Relaxed structures: R-3m CdCl2(0001) on R-3m Sr2NI(0001)

2 cells of CdCl2(0001) on 2 of Sr2NI(0001), with [1-210] along [11-20]; the film is strained by +4.2% and +4.2% in the plane and −4.3% along its normal. The learned potential PET-MAD placed the film on the substrate, for up to three pairs of terminations. DFT then relaxed up to 6 Å on each side of the interface, with the rest of the substrate held and the rest of the film rigid, and the same atoms of each slab alone.

The interface (8 Cd, 16 Cl, 6 I, 6 N and 12 Sr atoms), relaxed in r2SCAN+rVV10:
48
Lattice="-2.0014 3.4665 0 -6.0041 -3.4665 0 0 0 60.48" pbc="T T F"
I -2.035 1.138 7.497
Sr -3.959 0.024 9.927
Sr -0.059 -0.034 9.856
N -2.022 -1.164 11.239
N -5.987 -1.145 11.196
Sr -6.017 1.146 12.511
Sr -1.988 1.163 12.537
I -4.003 0 15.05
I 0 0 15.05
Sr -6.004 -1.155 17.592
Sr -2.001 -1.155 17.592
N -4.003 -2.311 18.906
N -2.001 1.156 18.906
Sr -4.003 0 20.221
Sr 0 0 20.221
I -6.004 -1.155 22.762
I -2.001 -1.155 22.762
Sr -2.012 1.142 25.281
Sr -5.989 1.157 25.304
N -7.99 0.001 26.584
N -4.018 -0.018 26.62
Sr -6.046 -1.189 27.887
Sr -3.95 2.33 27.947
I -1.976 1.151 30.309
Cl -4.715 -0.5 33.526
Cl -2.706 2.981 33.59
Cd -6.716 -1.649 34.91
Cd -4.713 1.814 34.895
Cl -6.701 0.666 36.249
Cl -2.727 0.65 36.253
Cl -6.708 -1.667 39.116
Cl -4.707 1.8 39.116
Cd -6.709 0.646 40.473
Cd -2.706 0.646 40.473
Cl -4.707 -0.509 41.828
Cl -2.706 2.957 41.828
Cl -6.708 0.644 44.659
Cl -2.706 0.644 44.659
Cd -4.708 -0.51 46.015
Cd -2.706 2.957 46.015
Cl -6.709 -1.665 47.37
Cl -4.707 1.802 47.37
Cl -4.711 -0.51 50.267
Cl -2.71 2.956 50.267
Cd -6.713 -1.664 51.62
Cd -4.712 1.803 51.62
Cl -6.714 0.646 52.979
Cl -2.712 0.646 52.979

The strained slab of R-3m CdCl2(0001) alone (8 Cd and 16 Cl atoms), relaxed in r2SCAN+rVV10:
24
Lattice="-2.0014 3.4665 0 -6.0041 -3.4665 0 0 0 33.6" pbc="T T F"
Cl -4.702 -0.523 7.064
Cl -2.701 2.944 7.064
Cd -6.702 -1.676 8.423
Cd -4.7 1.789 8.424
Cl -6.703 0.635 9.776
Cl -2.699 0.633 9.776
Cl -6.701 -1.679 12.674
Cl -4.7 1.788 12.674
Cd -6.702 0.633 14.03
Cd -2.699 0.633 14.03
Cl -4.7 -0.522 15.385
Cl -2.699 2.945 15.385
Cl -6.701 0.632 18.216
Cl -2.699 0.632 18.216
Cd -4.7 -0.522 19.572
Cd -2.699 2.944 19.572
Cl -6.702 -1.677 20.927
Cl -4.7 1.789 20.927
Cl -4.704 -0.522 23.824
Cl -2.703 2.944 23.824
Cd -6.706 -1.676 25.177
Cd -4.705 1.79 25.177
Cl -6.707 0.634 26.536
Cl -2.704 0.634 26.536
